Relaxed point defects in YRbSe2 (P63/mmc)

Each is one defect in a periodic cell, named by the atoms that it adds and removes. Nearby atoms may have rearranged, and its site needn't be the most stable one. Unless it was free, the lattice is the bulk crystal's, which may come from another functional.

One Rb vacancy (Rb31Se64Y32, charge -1), relaxed in r2SCAN:
127
Lattice="0 0 15.9193 16.883 0 0 8.4415 14.6211 0" pbc="T T T"
Y 8.441 0.006 0.014
Y 6.324 3.655 0.002
Y 10.558 3.653 0.002
Y 8.442 7.31 0.003
Y 12.667 7.304 0.002
Y 21.099 7.306 0.001
Y 6.334 10.973 0.002
Y 10.551 10.972 0.002
Y 14.768 10.962 0.013
Y 18.999 10.964 0.013
Se 2.103 1.222 1.502
Se 14.779 1.221 1.502
Se 16.883 4.866 1.501
Se 6.32 1.226 1.564
Se 10.561 1.225 1.565
Se 4.221 4.876 1.55
Se 8.441 4.874 1.557
Se 12.66 4.873 1.551
Se 6.332 8.529 1.557
Se 10.551 8.527 1.557
Se 14.771 8.516 1.564
Se 18.994 8.517 1.564
Se 8.443 12.182 1.551
Se 12.651 12.188 1.564
Se 16.882 12.184 1.568
Se 21.115 12.189 1.564
Rb 4.071 2.441 3.98
Rb 8.441 2.438 3.981
Rb 12.809 2.436 3.981
Rb 14.843 5.961 3.98
Rb 18.92 5.965 3.98
Rb 6.314 6.083 3.98
Rb 10.567 6.081 3.98
Rb 12.661 9.746 3.98
Rb 16.882 9.726 3.98
Rb 21.105 9.746 3.98
Rb 8.443 9.765 3.98
Rb 14.754 13.414 3.98
Rb 19.012 13.412 3.98
Rb 10.478 13.529 3.98
Rb 23.292 13.529 3.98
Se 6.32 1.225 6.397
Se 10.561 1.224 6.397
Se 4.221 4.874 6.41
Se 8.44 4.873 6.404
Se 12.66 4.872 6.41
Se 6.332 8.528 6.404
Se 10.551 8.527 6.404
Se 14.771 8.515 6.396
Se 18.994 8.516 6.396
Se 8.443 12.181 6.411
Se 12.651 12.187 6.396
Se 16.882 12.183 6.393
Se 21.115 12.188 6.396
Se 2.103 1.221 6.459
Se 14.779 1.22 6.459
Se 16.883 4.864 6.459
Y 8.441 0.005 7.947
Y 14.768 10.962 7.947
Y 18.998 10.962 7.947
Y 4.206 0.008 7.963
Y 12.677 0.008 7.963
Y 16.883 0.012 7.963
Y 14.783 3.647 7.963
Y 18.982 3.648 7.963
Y 6.323 3.654 7.959
Y 10.558 3.652 7.959
Y 4.216 7.305 7.959
Y 8.441 7.31 7.958
Y 12.667 7.304 7.959
Y 16.883 7.292 7.963
Y 6.334 10.972 7.959
Y 10.551 10.97 7.959
Se 4.234 2.439 9.531
Se 8.441 2.436 9.513
Se 12.648 2.438 9.531
Se 16.883 2.436 9.542
Se 6.336 6.095 9.519
Se 10.548 6.094 9.519
Se 14.764 6.101 9.531
Se 19.002 6.103 9.531
Se 8.443 9.741 9.519
Se 12.665 9.746 9.513
Se 21.103 9.748 9.513
Se 16.883 9.757 9.51
Se 10.557 13.389 9.531
Se 14.782 13.397 9.51
Se 18.984 13.397 9.51
Se 23.21 13.389 9.531
Rb 2.121 1.212 11.94
Rb 6.337 1.209 11.94
Rb 10.544 1.21 11.94
Rb 14.762 1.212 11.94
Rb 4.223 4.874 11.94
Rb 8.441 4.867 11.94
Rb 12.661 4.874 11.94
Rb 16.883 4.885 11.94
Rb 6.326 8.532 11.94
Rb 10.558 8.531 11.94
Rb 14.778 8.537 11.94
Rb 18.99 8.54 11.94
Rb 8.442 12.182 11.94
Rb 12.674 12.181 11.94
Rb 16.883 12.184 11.94
Rb 21.093 12.184 11.94
Se 4.234 2.44 14.349
Se 12.649 2.439 14.349
Se 16.883 2.437 14.338
Se 14.764 6.102 14.349
Se 19.003 6.104 14.349
Se 10.557 13.39 14.349
Se 23.21 13.39 14.349
Se 8.441 2.436 14.367
Se 6.336 6.096 14.361
Se 10.548 6.094 14.361
Se 8.443 9.742 14.361
Se 12.664 9.748 14.367
Se 21.104 9.75 14.366
Se 16.883 9.758 14.37
Se 14.781 13.398 14.37
Se 18.985 13.398 14.37
Y 4.205 0.009 15.917
Y 12.677 0.009 15.917
Y 16.883 0.013 15.917
Y 14.783 3.648 15.917
Y 18.982 3.649 15.917
Y 16.883 7.293 15.917
